AuInSnTe4 (I-4)

AuInSnTe4 was built from AgInSnTe4 (I-4; itself a constructed crystal) by replacing Ag by Au.

Method
The geometry is from HSE06 (VASP, 500 eV cutoff) under symmetry constraints. Values from r2SCAN (VASP) and the machine-learned potential MACE-MPA-0 follow a separate relaxation.

Computing times, on virtual CPUs of a shared Intel Xeon server
Method | k-points | One run
HSE06 (VASP) | 3×3×3 | 5 min on 8 CPUs
r2SCAN (VASP) | 6×6×6 | 4.5 min on 8 CPUs
mTASK (VASP) | 6×6×6 | 33 min on 1 CPU
r2SCAN+rVV10 (VASP) | 6×6×6 | 9.4 min on 1 CPU
G0W0@r2SCAN (VASP) | 3×3×3 | 24 min on 16 CPUs
evGW0@r2SCAN (VASP) | 2×2×2 | 6.8 min on 16 CPUs
MACE-MPA-0 | n/a | under 1 s on 1 CPU
One run is the wall time to compute the 7-atom cell from scratch, at fixed geometry with those k-points, plus any analysis of its bands, orbitals and charges, which differs between methods. Semilocal runs correct the energies, forces and stresses of HSE06 (VASP) for a coarse k-mesh, and a single run's time leaves them out.

Spin-orbit coupling is left out of the properties listed below, though the crystal holds Te. The HSE06 k-mesh is coarse, which can put its gap about 0.05 eV off.

Structure
data_AuInSnTe4
_symmetry_space_group_name_H-M 'I-4'
_symmetry_Int_Tables_number 82
_cell_length_a 6.244
_cell_length_b 6.244
_cell_length_c 12.369
_cell_angle_alpha 90
_cell_angle_beta 90
_cell_angle_gamma 90
loop_
_atom_site_label
_atom_site_fract_x
_atom_site_fract_y
_atom_site_fract_z
Au1 0 0 0
In1 0.5 0 0.25
Sn1 0 0 0.5
Te1 0.2262 0.2765 0.366

Stability
At 0 K, MACE-MPA-0 finds no imaginary vibration in a supercell of 56 atoms.

Properties
Property | HSE06 | r2SCAN | MACE-MPA-0
Band gap (eV) | 0.92 | 0.50 | n/a
Formation energy (eV/atom) | −0.279 | −0.263 | −0.233
Volume per atom (Å³) | 34.44 | 34.59 | 35.37
Bulk modulus (GPa) | n/a | n/a | 24
Harmonic-mean electron mass (m_e) | 0.092 | 0.068 | n/a

In HSE06 the gap is direct; the valence edge is mainly Te p; the conduction edge is mainly Te p and Te s. The self-consistent evGW0@r2SCAN in the program VASP gives a band gap of 0.90 eV. PBEsol in the program GPAW disagrees on the band gap, giving 0.09 eV. Local-orbital LDA in the program SIESTA disagrees on the band gap, giving 0.17 eV.